Relaxed point defects in Bi7Ta3O18 (P1)

Each is one defect in a periodic cell, named by the atoms that it adds and removes. Nearby atoms may have rearranged, and its site needn't be the most stable one. Unless it was free, the lattice is the bulk crystal's, which may come from another functional.

Pb in place of one Bi atom (Bi27O72PbTa12, charge -1), loosely relaxed in r2SCAN:
112
Lattice="-6.6454 -7.6149 0.0366 -6.665 7.6111 0.0318 1.1453 3.7917 -16.2097" pbc="T T T"
Bi -5.504 -3.809 -16.171
Bi -5.51 3.806 -16.17
Bi -2.405 1.876 -15.973
Bi -2.365 5.684 -15.967
Bi -9.059 1.874 -15.947
Bi -9.019 5.681 -15.932
O -4.494 -1.653 -15.232
O -7.331 -0.016 -15.184
O -4.484 1.59 -15.208
O -4.503 5.964 -15.233
O -7.345 7.599 -15.206
O -4.49 9.201 -15.216
O -1.278 3.818 -15.078
O -7.935 3.811 -15.049
O -2.418 1.598 -13.662
O -9.078 5.993 -13.66
O -2.423 5.999 -13.686
O -9.072 1.589 -13.631
O -10.743 3.784 -13.584
O -4.086 3.79 -13.615
Ta -4.449 1.892 -13.16
Ta -4.423 -1.932 -13.134
Bi -7.555 -0.008 -13.129
Ta -11.096 1.89 -13.126
Ta -4.428 5.683 -13.129
Bi -7.553 7.606 -13.137
O -6.31 -2.285 -12.953
O -6.334 2.243 -13.008
Bi -7.963 3.796 -12.955
Bi -1.303 3.793 -12.983
O -6.317 5.324 -12.966
O -4.867 7.594 -12.964
O -6.339 9.855 -13.019
O -4.859 -0.019 -12.949
O -3.76 -2.156 -11.386
O -3.851 2.128 -11.363
O -3.774 5.466 -11.373
O -10.491 2.117 -11.327
O -9.512 -0.006 -9.765
O -2.829 -0.004 -9.837
O -1.354 2.355 -9.767
O -7.996 2.294 -9.68
O -8.011 5.252 -9.671
Pb -6.657 7.592 -9.67
Bi -6.235 -3.718 -9.623
O -7.972 -2.267 -9.601
Bi -6.24 3.884 -9.639
Ta -3.187 -1.882 -9.462
Bi -6.672 -0.043 -9.497
Ta -9.838 1.904 -9.479
Ta -3.154 1.898 -9.538
Ta -3.245 5.728 -9.435
O -5.216 -1.626 -9.141
O -10.271 3.812 -9.063
O -3.591 3.786 -9.093
O -5.199 5.88 -9.057
O -5.196 1.557 -8.998
O -11.83 1.662 -8.941
O -6.37 -3.855 -7.528
O -3.017 -1.567 -7.519
O -9.707 1.587 -7.456
O -3.053 1.591 -7.517
O -6.364 3.722 -7.542
O -9.69 -1.578 -7.443
O -6.908 0.077 -7.424
O -6.856 7.71 -7.404
Bi -12.033 1.785 -6.728
Bi -5.292 1.825 -6.723
Bi -8.679 3.79 -6.675
Bi -2.019 3.81 -6.704
Bi -5.389 5.589 -6.267
Bi -5.364 -2.03 -6.175
Bi -8.778 -0.003 -6.162
Bi -2.055 -0.013 -6.23
O -4.069 3.793 -5.726
O -10.671 3.868 -5.637
O -11.026 -0.075 -5.414
O -4.375 -0.063 -5.439
O -7.747 5.387 -5.368
O -7.759 -2.24 -5.33
O -7.785 2.296 -5.284
O -1.14 2.299 -5.316
O -5.572 -2.268 -3.86
O -5.58 5.351 -3.876
O -7.152 0.007 -3.78
O -7.163 7.624 -3.799
O -5.575 2.205 -3.555
O -5.567 -5.402 -3.537
Ta -7.544 1.89 -3.367
Ta -0.891 1.897 -3.398
Bi -4.052 3.768 -3.355
Bi -4.025 -3.857 -3.328
Ta -7.57 -1.898 -3.322
Bi -4.449 0.035 -3.26
Ta -7.563 5.713 -3.342
O -2.761 -1.52 -3.208
Bi -11.123 0.029 -3.233
O -9.468 1.53 -3.18
O -2.813 1.537 -3.199
O -9.426 -1.514 -3.148
O -7.818 -3.798 -2.86
O -7.826 3.815 -2.877
O -7.03 -1.57 -1.474
O -7.04 6.048 -1.491
O -7.241 -6.039 -1.379
O -7.248 1.58 -1.382
O -4.45 3.845 -1.057
O -4.442 -3.765 -1.029
O -11.214 0.002 -0.574
O -4.557 0.011 -0.601
Bi -6.611 -3.844 -0.39
Bi -6.616 3.768 -0.397

Pb in place of one Bi atom (Bi27O72PbTa12, charge +1), loosely relaxed in r2SCAN:
112
Lattice="-6.6454 -7.6149 0.0366 -6.665 7.6111 0.0318 1.1453 3.7917 -16.2097" pbc="T T T"
Bi -12.089 3.782 -16.125
Bi -2.349 1.879 -16.005
Bi -2.33 5.686 -15.984
Bi -9.006 1.864 -15.933
Bi -8.969 5.673 -15.943
O -4.482 5.954 -15.252
O -4.463 -1.655 -15.242
O -7.301 -0.019 -15.18
O -4.458 1.573 -15.243
O -7.307 7.593 -15.19
O -4.466 9.204 -15.23
O -7.881 3.801 -15.057
O -1.247 3.794 -15.112
O -2.388 1.587 -13.688
O -9.041 5.985 -13.675
O -2.395 5.987 -13.703
O -9.047 1.583 -13.628
O -10.718 3.777 -13.59
O -4.063 3.781 -13.632
Ta -4.413 1.883 -13.187
Ta -4.385 -1.937 -13.148
Bi -7.525 -0.026 -13.123
Ta -11.068 1.879 -13.129
Ta -4.394 5.674 -13.138
Bi -7.537 7.603 -13.129
O -6.275 -2.292 -12.964
O -4.823 -0.026 -12.967
O -6.297 2.23 -13.012
Bi -7.916 3.788 -12.961
Bi -1.269 3.78 -13.012
O -6.282 5.32 -12.952
O -4.834 7.585 -12.977
O -6.312 9.842 -13.025
O -3.7 -2.145 -11.393
O -3.8 2.113 -11.381
O -3.731 5.481 -11.375
O -10.495 2.095 -11.31
O -2.818 0.006 -9.797
O -9.483 0.006 -9.712
Bi -6.245 -3.703 -9.573
O -8.024 2.325 -9.632
O -1.349 2.325 -9.633
Bi -6.268 3.883 -9.614
O -7.991 -2.27 -9.541
Ta -3.227 -1.873 -9.469
Bi -6.695 -0.008 -9.506
Ta -9.857 1.912 -9.47
Ta -3.186 1.91 -9.543
O -8.002 5.323 -9.529
Ta -3.238 5.733 -9.447
Bi -6.716 7.604 -9.442
O -5.241 -1.608 -9.197
O -10.331 3.811 -9.086
O -3.662 3.809 -9.124
O -5.258 6.007 -9.147
O -5.22 1.591 -9.017
O -11.882 1.549 -8.904
O -6.27 -3.787 -7.462
O -3.152 -1.57 -7.493
O -3.117 1.6 -7.508
O -6.306 3.723 -7.512
O -9.79 -1.609 -7.425
O -6.889 0.064 -7.43
O -9.754 1.644 -7.424
O -6.95 7.659 -7.316
Bi -5.263 1.88 -6.716
Bi -8.669 3.846 -6.681
Bi -2.022 3.76 -6.709
Bi -11.884 1.886 -6.569
Bi -5.284 -2.015 -6.238
Bi -8.735 -0.033 -6.162
Pb -2.075 -0.004 -6.229
Bi -5.29 5.623 -6.217
O -4.055 3.793 -5.754
O -10.71 3.804 -5.724
O -7.816 -2.251 -5.363
O -10.983 -0.059 -5.376
O -1.388 2.062 -5.364
O -3.974 -0.061 -5.329
O -7.87 2.327 -5.28
O -8.023 5.56 -5.345
O -5.575 -2.249 -3.91
O -7.223 0.012 -3.871
O -0.669 0.004 -3.899
O -5.661 5.327 -3.94
O -5.636 -5.375 -3.733
O -5.602 2.207 -3.592
Ta -7.564 -1.895 -3.369
Ta -7.548 1.895 -3.381
Ta -0.902 1.876 -3.355
Bi -4.047 -3.86 -3.317
Bi -4.055 3.741 -3.315
Ta -7.604 5.724 -3.298
Bi -11.076 0.015 -3.177
O -9.44 -1.512 -3.125
Bi -4.373 0.024 -3.137
O -9.502 1.541 -3.109
O -7.852 -3.81 -2.971
O -2.794 -1.546 -2.895
O -2.844 1.593 -2.941
O -7.867 3.82 -2.917
O -7.078 -6.083 -1.456
O -7.003 -1.576 -1.528
O -6.932 6.077 -1.532
O -7.23 1.573 -1.407
O -4.436 -3.802 -1.08
O -4.424 3.824 -1.061
O -11.149 -0.008 -0.566
O -4.526 0.002 -0.636
Bi -6.568 -3.83 -0.366
Bi -6.587 3.751 -0.38
Bi -6.642 0.007 0.011

Pb in place of one Bi atom (Bi27O72PbTa12, atomic moments summing to 0.9 μB), loosely relaxed in r2SCAN:
112
Lattice="-6.6454 -7.6149 0.0366 -6.665 7.6111 0.0318 1.1453 3.7917 -16.2097" pbc="T T T"
Bi -5.494 -3.795 -16.167
Bi -5.508 3.792 -16.169
Bi -9.058 1.874 -15.957
Bi -2.399 1.885 -15.968
Bi -2.363 5.679 -15.984
Bi -9.02 5.669 -15.926
O -4.465 -1.722 -15.207
O -7.357 -0.009 -15.24
O -4.461 1.646 -15.199
O -4.495 5.956 -15.23
O -7.33 7.6 -15.186
O -4.486 9.204 -15.213
O -7.938 3.812 -15.053
O -1.278 3.805 -15.086
O -2.395 1.589 -13.654
O -9.047 5.993 -13.651
O -2.395 6.006 -13.708
O -9.05 1.577 -13.64
O -4.05 3.791 -13.588
O -10.701 3.773 -13.549
Bi -7.53 -0.006 -13.153
Ta -4.431 1.892 -13.163
Ta -4.401 -1.938 -13.131
Ta -11.088 1.883 -13.13
Ta -4.411 5.683 -13.136
Bi -7.552 7.601 -13.129
O -4.84 -0.023 -12.971
O -6.315 2.244 -13.015
Bi -7.956 3.797 -12.955
Bi -1.301 3.792 -12.988
O -4.852 7.59 -12.952
O -6.32 9.863 -13.003
O -6.285 -2.298 -12.949
O -6.292 5.313 -12.946
O -3.713 -2.137 -11.376
O -3.825 2.106 -11.351
O -3.722 5.482 -11.384
O -10.475 2.096 -11.322
O -9.445 0.002 -9.757
O -2.794 0.004 -9.787
O -7.987 2.318 -9.684
O -1.333 2.319 -9.714
Bi -6.237 -3.719 -9.636
O -7.96 -2.277 -9.612
Bi -6.247 3.895 -9.634
O -7.969 5.337 -9.611
Ta -3.202 -1.881 -9.453
Bi -6.666 -0.025 -9.509
Ta -9.818 1.902 -9.493
Ta -3.165 1.904 -9.526
Ta -3.212 5.734 -9.457
Bi -6.677 7.587 -9.515
O -5.214 -1.619 -9.166
O -5.223 5.995 -9.17
O -10.272 3.806 -9.077
O -3.616 3.809 -9.111
O -11.85 1.564 -8.968
O -5.195 1.565 -8.998
O -6.337 -3.865 -7.544
O -9.714 -1.581 -7.467
O -3.062 -1.58 -7.498
O -9.736 1.597 -7.464
O -3.082 1.603 -7.494
O -6.349 3.746 -7.542
O -6.908 0.075 -7.433
O -6.919 7.694 -7.437
Bi -11.972 1.825 -6.68
Bi -5.308 1.832 -6.706
Bi -8.666 3.791 -6.663
Bi -2.016 3.799 -6.71
Bi -5.376 -2.043 -6.175
Bi -8.782 -0.02 -6.173
Bi -2.127 -0.024 -6.207
Bi -5.383 5.571 -6.175
O -10.708 3.798 -5.666
O -4.051 3.799 -5.712
O -7.759 -2.232 -5.357
O -11.032 -0.06 -5.412
O -4.377 -0.066 -5.444
O -7.769 5.384 -5.355
O -7.788 2.28 -5.294
O -1.119 2.288 -5.341
O -5.58 -2.277 -3.872
O -5.586 5.34 -3.881
O -7.162 0.001 -3.783
O -0.508 0.009 -3.819
O -5.573 -5.405 -3.551
O -5.579 2.204 -3.574
Ta -7.541 1.887 -3.359
Ta -0.891 1.896 -3.415
Bi -4.032 -3.865 -3.328
Ta -7.579 -1.904 -3.333
Bi -4.459 0.037 -3.253
Bi -4.036 3.745 -3.328
Ta -7.578 5.712 -3.323
O -9.436 -1.515 -3.177
O -2.774 -1.518 -3.201
Bi -11.115 0.034 -3.216
O -9.475 1.539 -3.176
O -2.823 1.535 -3.232
O -7.86 -3.803 -2.913
O -7.838 3.811 -2.879
O -7.067 -1.595 -1.47
O -7.037 6.043 -1.488
O -7.27 -6.02 -1.379
O -7.234 1.57 -1.394
O -4.486 -3.76 -1.059
O -4.446 3.835 -1.049
O -11.21 0.006 -0.598
O -4.557 0.001 -0.626
Pb -6.633 -3.85 -0.377
Bi -6.618 3.765 -0.382

One interstitial H atom (Bi28HO72Ta12, charge +1), loosely relaxed in r2SCAN:
113
Lattice="-6.6454 -7.6149 0.0366 -6.665 7.6111 0.0318 1.1453 3.7917 -16.2097" pbc="T T T"
Bi -5.536 11.378 -16.166
Bi -9.067 1.849 -15.954
Bi -2.367 5.64 -15.964
Bi -2.415 1.815 -15.923
Bi -9.039 5.637 -15.95
O -4.501 -1.665 -15.227
O -7.342 -0.062 -15.177
O -4.522 1.554 -15.197
O -4.509 5.938 -15.22
O -7.372 7.565 -15.187
O -4.504 9.17 -15.223
O -7.954 3.759 -15.066
O -1.278 3.767 -15.081
O -2.428 5.946 -13.678
O -9.082 5.95 -13.675
O -2.441 1.545 -13.647
O -9.08 1.555 -13.644
O -10.745 3.752 -13.579
O -4.102 3.752 -13.598
Ta -4.457 5.653 -13.173
Ta -4.424 -1.959 -13.133
Bi -7.574 -0.043 -13.119
Ta -11.108 1.856 -13.136
Ta -4.467 1.858 -13.141
Bi -7.582 7.552 -13.122
O -6.347 2.208 -12.973
Bi -7.995 3.755 -12.968
Bi -1.306 3.766 -12.984
O -6.333 5.29 -12.981
O -4.875 7.56 -12.954
O -6.343 9.822 -13.005
O -6.306 -2.329 -12.939
O -4.87 -0.052 -12.932
O -3.727 -2.166 -11.387
O -3.801 5.46 -11.365
O -10.481 2.078 -11.329
O -3.835 2.093 -11.344
O -9.446 -0.021 -9.754
O -2.78 -0.014 -9.804
O -7.981 2.301 -9.689
O -1.306 2.271 -9.698
Bi -6.288 3.826 -9.663
Bi -6.195 -3.749 -9.64
O -7.953 -2.302 -9.629
O -7.963 5.312 -9.646
Ta -3.188 -1.895 -9.468
Bi -6.63 -0.031 -9.511
Ta -9.824 1.882 -9.5
Ta -3.154 1.889 -9.525
Ta -3.177 5.693 -9.536
Bi -6.675 7.591 -9.526
O -5.202 -1.641 -9.176
O -10.263 3.788 -9.089
O -3.58 3.79 -9.112
O -11.84 1.562 -8.97
O -5.191 1.577 -9.004
O -5.202 5.975 -9.027
O -6.304 -3.855 -7.554
O -6.327 3.764 -7.563
O -9.738 -1.609 -7.462
O -3.061 -1.594 -7.51
O -9.717 1.604 -7.467
O -3.085 1.577 -7.495
O -6.913 7.627 -7.457
O -6.877 0.036 -7.437
Bi -5.262 1.894 -6.69
Bi -1.953 3.758 -6.714
Bi -11.941 1.851 -6.644
Bi -8.72 3.787 -6.649
Bi -5.143 5.65 -6.622
Bi -5.381 -2.034 -6.21
Bi -8.712 0.023 -6.154
Bi -2.114 -0.048 -6.196
O -4.033 3.813 -5.797
O -10.762 3.729 -5.715
O -7.716 -2.261 -5.37
O -4.342 -0.063 -5.422
O -10.981 -0.037 -5.438
O -7.875 2.253 -5.288
O -1.114 2.257 -5.327
O -8.148 5.347 -5.148
O -5.547 -2.248 -3.879
O -7.165 0.001 -3.831
O -5.594 5.321 -3.767
O -7.175 7.583 -3.783
O -5.591 2.222 -3.689
O -5.571 -5.412 -3.538
Ta -0.911 1.863 -3.382
Bi -4.013 3.728 -3.351
Ta -7.415 5.65 -3.375
Bi -4.059 -3.878 -3.294
Ta -7.56 -1.923 -3.343
Bi -4.597 0.118 -3.267
Ta -7.572 1.889 -3.347
O -9.42 -1.531 -3.205
Bi -11.1 0.027 -3.246
O -2.84 1.545 -3.216
O -9.479 1.538 -3.109
O -7.823 -3.818 -2.9
O -2.788 -1.401 -2.874
O -7.809 3.785 -2.835
H -2.518 -0.995 -2.023
O -7.027 -1.584 -1.507
O -7.28 -6.076 -1.385
O -7.147 1.532 -1.434
O -7.201 6.021 -1.425
O -4.463 -3.819 -1.058
O -4.473 3.795 -1.104
O -11.232 -0.044 -0.608
O -4.547 -0.029 -0.596
Bi -6.63 -3.88 -0.378
Bi -6.636 3.754 -0.398
Bi -6.636 -0.031 0.025

One interstitial H atom (Bi28HO72Ta12, charge -1), loosely relaxed in r2SCAN:
113
Lattice="-6.6454 -7.6149 0.0366 -6.665 7.6111 0.0318 1.1453 3.7917 -16.2097" pbc="T T T"
Bi -8.918 1.907 -15.906
Bi -2.422 1.906 -15.918
Bi -9.038 5.685 -15.885
Bi -2.438 5.683 -15.922
O -4.537 -1.652 -15.197
O -4.533 1.586 -15.199
O -4.567 5.98 -15.186
O -7.384 0.112 -15.115
O -7.426 7.579 -15.144
O -4.845 9.165 -15.076
O -1.294 3.786 -15.035
O -7.956 3.776 -14.929
O -2.464 1.594 -13.656
O -2.481 6.009 -13.673
O -10.832 3.757 -13.577
O -4.158 3.775 -13.59
O -9.123 5.962 -13.62
O -9.185 1.566 -13.395
Ta -4.478 -1.948 -13.112
Bi -7.656 0.004 -13.054
Ta -11.199 1.864 -13.103
Ta -4.511 1.888 -13.142
Ta -4.504 5.666 -13.117
Bi -7.624 7.6 -13.075
O -6.348 -2.312 -12.879
O -4.868 -0.035 -12.918
O -6.383 2.223 -12.911
Bi -1.358 3.779 -12.929
O -6.372 5.301 -12.851
O 0.226 2.232 -12.823
Bi -8.044 3.777 -12.85
O -4.955 7.566 -12.85
O -3.758 -2.19 -11.371
O -3.841 2.108 -11.357
O -3.755 5.441 -11.38
O -10.624 2.157 -11.232
O -9.463 -0.006 -9.788
O -2.798 -0.012 -9.838
O -7.998 2.314 -9.73
O -1.326 2.312 -9.73
Bi -6.224 3.878 -9.669
O -7.965 5.317 -9.65
Bi -6.223 -3.758 -9.649
O -7.952 -2.298 -9.648
Ta -3.191 -1.895 -9.468
Bi -6.638 -0.028 -9.528
Ta -9.835 1.9 -9.508
Ta -3.16 1.888 -9.526
Ta -3.195 5.721 -9.476
Bi -6.647 7.576 -9.515
O -5.202 -1.622 -9.157
O -5.216 5.975 -9.159
O -3.603 3.794 -9.118
O -5.183 1.557 -9.009
O -10.258 3.805 -9.03
O -11.846 1.542 -8.919
O -6.32 3.734 -7.577
O -6.322 -3.889 -7.546
O -9.683 -1.592 -7.488
O -3.024 -1.571 -7.517
O -9.711 1.586 -7.459
O -3.035 1.573 -7.523
O -6.89 0.084 -7.449
O -6.897 7.666 -7.434
Bi -5.348 1.826 -6.674
Bi -8.615 3.769 -6.705
Bi -1.988 3.766 -6.721
Bi -11.945 1.81 -6.641
Bi -5.287 -2.06 -6.269
Bi -8.75 -0.03 -6.183
Bi -2.094 -0.01 -6.207
Bi -5.349 5.548 -6.193
O -10.626 3.765 -5.676
O -4.016 3.782 -5.695
O -4.353 -0.056 -5.455
O -7.659 -2.255 -5.438
O -11.026 -0.093 -5.43
O -7.614 2.262 -5.412
O -1.101 2.259 -5.355
O -7.697 5.363 -5.381
O -5.477 -2.314 -4.025
O -7.071 -0.003 -3.915
O -5.524 5.335 -3.871
O -7.118 7.599 -3.8
O -5.514 -5.447 -3.632
O -5.509 2.192 -3.597
Bi -3.997 -3.898 -3.358
Ta -7.454 -1.921 -3.443
O -9.418 1.531 -3.399
Ta -7.477 1.869 -3.416
Ta -0.849 1.872 -3.402
Ta -7.537 5.692 -3.357
O -9.301 -1.502 -3.274
Bi -4.43 0.003 -3.272
Bi -3.998 3.745 -3.3
O -2.729 -1.535 -3.247
Bi -11.037 0.014 -3.241
O -2.766 1.509 -3.222
O -7.803 3.783 -2.968
O -7.746 -3.805 -2.927
O -6.575 -1.588 -1.733
O -7.274 1.475 -1.503
O -7.026 6.001 -1.494
O -7.168 -6.026 -1.415
O -4.49 3.828 -1.055
O -4.472 -3.881 -1.014
H -8.573 -1.532 -0.761
O -11.202 0.024 -0.599
O -4.577 0.044 -0.538
Bi -6.612 -3.857 -0.388
Bi -6.636 3.814 -0.316
Bi -6.746 -0.117 -0.1
Bi -13.272 -0.023 0.068

One interstitial H atom (Bi28HO72Ta12, atomic moments summing to 0.7 μB), loosely relaxed in r2SCAN:
113
Lattice="-6.6454 -7.6149 0.0366 -6.665 7.6111 0.0318 1.1453 3.7917 -16.2097" pbc="T T T"
Bi -5.489 11.361 -16.171
Bi -5.468 3.917 -16.074
Bi -8.934 1.876 -16.018
Bi -2.425 1.872 -15.943
Bi -9.015 5.665 -15.877
Bi -2.357 5.691 -15.906
O -4.522 -1.668 -15.193
O -4.514 1.577 -15.198
O -4.553 5.943 -15.214
O -7.414 7.542 -15.165
O -7.363 -0.002 -15.143
O -4.79 9.183 -15.114
O -7.913 3.804 -15.001
O -1.285 3.815 -15.043
O -2.442 1.589 -13.653
O -2.48 6.014 -13.681
O -10.8 3.762 -13.567
O -4.146 3.775 -13.621
O -9.113 5.953 -13.62
O -9.141 1.574 -13.473
Ta -4.486 1.872 -13.157
Ta -4.47 -1.953 -13.1
Bi -7.643 0.009 -13.075
Ta -11.16 1.864 -13.129
Ta -4.472 5.666 -13.082
Bi -7.604 7.581 -13.099
O -6.367 2.211 -12.96
O -6.335 -2.319 -12.877
O -4.857 -0.037 -12.918
Bi -8.026 3.747 -12.909
Bi -1.331 3.754 -12.937
O -6.35 5.295 -12.879
O -4.915 7.562 -12.885
O -6.403 9.834 -12.833
O -3.836 2.117 -11.359
O -3.749 5.421 -11.361
O -3.774 -2.175 -11.341
O -10.576 2.13 -11.262
O -9.46 -0.01 -9.766
O -2.81 -0.014 -9.804
Bi -6.237 -3.753 -9.658
O -7.994 2.306 -9.715
O -1.336 2.312 -9.709
O -7.959 -2.295 -9.62
Bi -6.237 3.877 -9.644
O -7.976 5.321 -9.585
Ta -3.197 -1.901 -9.455
Bi -6.654 -0.027 -9.515
Ta -9.838 1.901 -9.509
Ta -3.175 1.888 -9.532
Bi -6.653 7.585 -9.508
Ta -3.202 5.726 -9.441
O -5.222 5.98 -9.16
O -5.219 -1.632 -9.085
O -3.613 3.792 -9.093
O -5.189 1.559 -9.001
O -10.266 3.798 -9.039
O -11.853 1.549 -8.931
O -6.311 -3.872 -7.56
O -6.332 3.731 -7.552
O -9.709 -1.592 -7.463
O -3.09 -1.584 -7.477
O -9.724 1.59 -7.455
O -3.055 1.581 -7.503
O -6.904 0.101 -7.441
O -6.908 7.684 -7.428
Bi -2.015 3.721 -6.767
Bi -5.346 1.818 -6.673
Bi -8.618 3.761 -6.674
Bi -11.99 1.822 -6.642
Bi -5.225 -2.039 -6.365
Bi -8.785 0.018 -6.191
Bi -2.092 -0.001 -6.182
Bi -5.34 5.558 -6.191
O -10.664 3.809 -5.67
O -4.007 3.784 -5.695
O -7.681 -2.283 -5.475
O -11.04 -0.068 -5.423
O -4.361 -0.054 -5.45
O -7.689 2.243 -5.35
O -1.083 2.238 -5.386
O -7.712 5.362 -5.38
O -5.538 5.33 -3.885
O -5.517 -2.267 -3.844
O -7.089 -0.022 -3.843
O -7.127 7.6 -3.812
O -5.528 -5.427 -3.612
Ta -7.512 -1.948 -3.594
O -5.535 2.185 -3.588
Ta -7.501 1.865 -3.351
Ta -0.852 1.88 -3.404
Ta -7.548 5.696 -3.364
Bi -4.013 -3.865 -3.334
O -9.36 -1.532 -3.306
O -2.738 -1.531 -3.255
Bi -4.441 0.02 -3.27
O -9.424 1.503 -3.291
O -2.773 1.517 -3.268
Bi -4.011 3.744 -3.313
Bi -11.07 0.016 -3.232
O -7.778 -3.803 -2.963
O -7.804 3.788 -2.939
O -7.098 -1.552 -1.524
O -7.031 6.01 -1.501
O -7.195 -6.037 -1.415
O -7.248 1.526 -1.424
H -8.038 -1.633 -1.192
O -4.468 -3.789 -1.028
O -4.487 3.877 -1.038
O -11.206 -0.009 -0.589
O -4.564 0.008 -0.577
Bi -6.636 3.846 -0.353
Bi -6.604 -3.919 -0.346

One interstitial Cl atom (Bi28ClO72Ta12, charge -1), loosely relaxed in r2SCAN:
113
Lattice="-6.6454 -7.6149 0.0366 -6.665 7.6111 0.0318 1.1453 3.7917 -16.2097" pbc="T T T"
Bi -8.967 1.89 -16.05
Bi -2.385 1.887 -16.081
Bi -12.109 3.784 -16.133
Bi -5.494 3.809 -16.148
Bi -8.967 5.684 -16.055
Bi -2.334 5.724 -16.089
O -7.355 7.65 -15.42
O -4.419 -1.647 -15.287
O -4.482 1.609 -15.288
O -1.187 3.872 -15.319
O -4.452 5.985 -15.287
O -4.349 9.212 -15.299
O -7.273 0.016 -15.232
O -7.892 3.841 -15.113
O -2.391 1.595 -13.811
O -2.344 6.039 -13.79
O -3.978 3.804 -13.655
O -8.979 6.033 -13.745
O -8.982 1.626 -13.645
O -10.557 3.824 -13.583
O -6.204 9.943 -13.443
Bi -7.45 7.635 -13.321
Ta -4.291 -1.89 -13.18
Bi -7.467 0.043 -13.177
Ta -11.003 1.92 -13.209
Ta -4.36 1.922 -13.169
Bi -1.191 3.888 -13.206
Ta -4.341 5.712 -13.192
O -6.178 -2.252 -13.061
O -6.268 2.257 -13.128
O -6.22 5.331 -13.059
O -4.764 0.006 -13.024
Bi -7.9 3.812 -13.023
O -4.77 7.623 -13.025
O -3.654 -2.063 -11.402
O -3.693 5.5 -11.43
O -10.592 2.122 -11.33
O -3.962 2.098 -11.325
Cl -1.174 1.895 -11.202
O -9.547 0.004 -9.779
O -8.074 2.3 -9.682
O -8.004 -2.259 -9.577
O -2.852 0.017 -9.649
Bi -6.281 3.83 -9.634
O -8.022 5.308 -9.581
Bi -6.341 -3.792 -9.456
Bi -6.682 -0.05 -9.52
Ta -9.908 1.89 -9.503
Ta -3.254 5.727 -9.472
Ta -3.251 -1.906 -9.436
Ta -3.211 1.901 -9.444
Bi -6.73 7.486 -9.355
O -5.249 -1.635 -9.189
O -3.718 3.816 -9.171
O -5.262 5.933 -9.197
O -10.352 3.799 -9.072
O -5.207 1.584 -8.991
O -11.928 1.561 -8.899
O -1.472 2.493 -8.692
O -6.402 3.752 -7.553
O -9.792 -1.572 -7.486
O -3.092 -1.618 -7.474
O -6.958 -0.012 -7.469
O -9.781 1.594 -7.46
O -3.29 1.576 -7.37
O -6.328 -3.768 -7.339
O -6.867 7.551 -7.259
Bi -2.026 3.65 -6.747
Bi -8.736 3.78 -6.675
Bi -11.967 1.795 -6.571
Bi -5.37 1.841 -6.603
Bi -8.811 -0.085 -6.198
Bi -5.46 5.544 -6.185
Bi -5.453 -2.024 -6.131
Bi -2.184 -0.051 -6.138
O -4.221 3.695 -5.755
O -10.742 3.788 -5.67
O -11.03 -0.071 -5.401
O -4.401 0.004 -5.368
O -7.743 -2.179 -5.332
O -1.193 2.2 -5.34
O -7.813 5.34 -5.327
O -7.898 2.315 -5.218
O -0.555 -0.013 -3.853
O -5.613 5.334 -3.865
O -5.591 -2.291 -3.83
O -7.184 0.013 -3.76
O -5.595 -5.409 -3.634
O -5.616 2.207 -3.495
Bi -4.031 -3.87 -3.351
Ta -0.904 1.869 -3.37
Bi -4.037 3.739 -3.388
Ta -7.595 -1.908 -3.329
Ta -7.593 1.875 -3.335
Ta -7.609 5.703 -3.318
O -2.803 -1.528 -3.169
Bi -11.148 0.009 -3.2
Bi -4.504 0.047 -3.199
O -9.457 -1.525 -3.142
O -9.512 1.513 -3.066
O -2.837 1.532 -3.138
O -7.851 -3.815 -2.903
O -7.858 3.812 -2.823
O -7.06 -1.56 -1.476
O -7.052 6.058 -1.486
O -7.181 -6.09 -1.426
O -7.295 1.586 -1.344
O -4.411 -3.765 -1.093
O -4.37 3.896 -1.147
O -11.149 -0.016 -0.662
O -4.564 0.063 -0.649
Bi -6.576 3.769 -0.487
Bi -6.562 -3.804 -0.394
